Relaxed structures from a DFT study of these cases:
- solid Ir(hfac)(C2H4)2; molecular crystal, 4 formula units per primitive cell, hypothetical packing copied from the Rh analogue
- gaseous Ir(hfac)(C2H4)2; 4 formula units per primitive cell, hypothetical packing copied from the Rh analogue

They can include metastable forms, forms that only their symmetry keeps from distorting, and reference structures, such as a clean host or a free molecule. Many lattices were held, and may come from another functional.

The crystal (IrC9H9O2F6), relaxed in rev-vdW-DF2 with the lattice free:
{"group": "Pnma", "cell": {"a": 16.905, "b": 7.974, "c": 8.47}, "sites": [["C", "4c", 0.1123, 0.75, 0.264], ["C", "4c", 0.1293, 0.75, 0.4423], ["C", "4c", 0.1685, 0.75, 0.9945], ["C", "4c", 0.1762, 0.75, 0.1589], ["C", "4c", 0.2446, 0.75, 0.8949], ["C", "8d", 0.0485, 0.1615, 0.214], ["C", "8d", 0.113, 0.1613, 0.8889], ["F", "4c", 0.1887, 0.25, 0.4843], ["F", "4c", 0.2078, 0.75, 0.4761], ["F", "8d", 0.0969, 0.6118, 0.5113], ["F", "8d", 0.2474, 0.6122, 0.7995], ["H", "4c", 0.2356, 0.75, 0.2084], ["H", "8d", 0.0013, 0.0927, 0.274], ["H", "8d", 0.0993, 0.0919, 0.7806], ["H", "8d", 0.1044, 0.0933, 0.2037], ["H", "8d", 0.1504, 0.0937, 0.9727], ["Ir", "4c", 0.0067, 0.25, 0.9923], ["O", "4c", 0.0383, 0.75, 0.2338], ["O", "4c", 0.1057, 0.75, 0.9101]]}

A free molecule (9 C, 6 F, 9 H, 1 Ir and 2 O atoms), relaxed in rev-vdW-DF2:
27
pbc="F F F"
H 0.009 2.381 -2.398
H -2.272 -2.065 0.273
H -1.095 -3.227 1.084
H -2.209 -0.575 2.286
H -1.019 -1.718 3.101
H 1.001 -3.093 1.744
H 2.198 -2.29 0.6
H 1.079 -1.065 3.239
H 2.263 -0.267 2.076
F 2.295 2.747 -2.625
F 3.335 0.855 -2.225
F 3.218 2.396 -0.663
F -3.206 0.658 -2.413
F -3.323 2.232 -0.884
F -2.275 2.615 -2.775
O 1.47 0.261 -0.266
O -1.468 0.27 -0.268
C 0.006 1.615 -1.627
C 1.237 1.168 -1.139
C -1.228 1.135 -1.181
C 2.529 1.802 -1.675
C -2.516 1.672 -1.824
C -1.502 -2.214 1.036
C -1.458 -1.362 2.164
C 1.444 -2.16 1.383
C 1.489 -1.026 2.227
Ir -0.003 -0.744 0.749

A free molecule (9 C, 6 F, 9 H, 1 Ir and 2 O atoms), relaxed in rev-vdW-DF2:
27
pbc="F F F"
H -0.002 2.37 -2.394
H -1.214 -1.495 3.088
H -2.373 -0.594 1.978
H -0.922 -3.27 1.322
H -2.082 -2.358 0.223
H 1.221 -3.092 1.496
H 2.378 -1.987 0.586
H 0.931 -1.317 3.262
H 2.089 -0.223 2.342
F 3.413 1.048 -1.975
F 3.068 2.645 -0.505
F 2.273 2.837 -2.543
F -2.269 2.459 -2.913
F -3.177 0.5 -2.512
F -3.339 2.112 -1.026
O 1.466 0.38 -0.146
O -1.466 0.136 -0.385
C -0.001 1.605 -1.623
C 1.225 1.246 -1.056
C -1.228 1.042 -1.256
C 2.503 1.955 -1.532
C -2.511 1.538 -1.941
C -1.559 -1.321 2.066
C -1.395 -2.317 1.075
C 1.566 -2.071 1.316
C 1.403 -1.075 2.307
Ir 0.002 -0.754 0.746
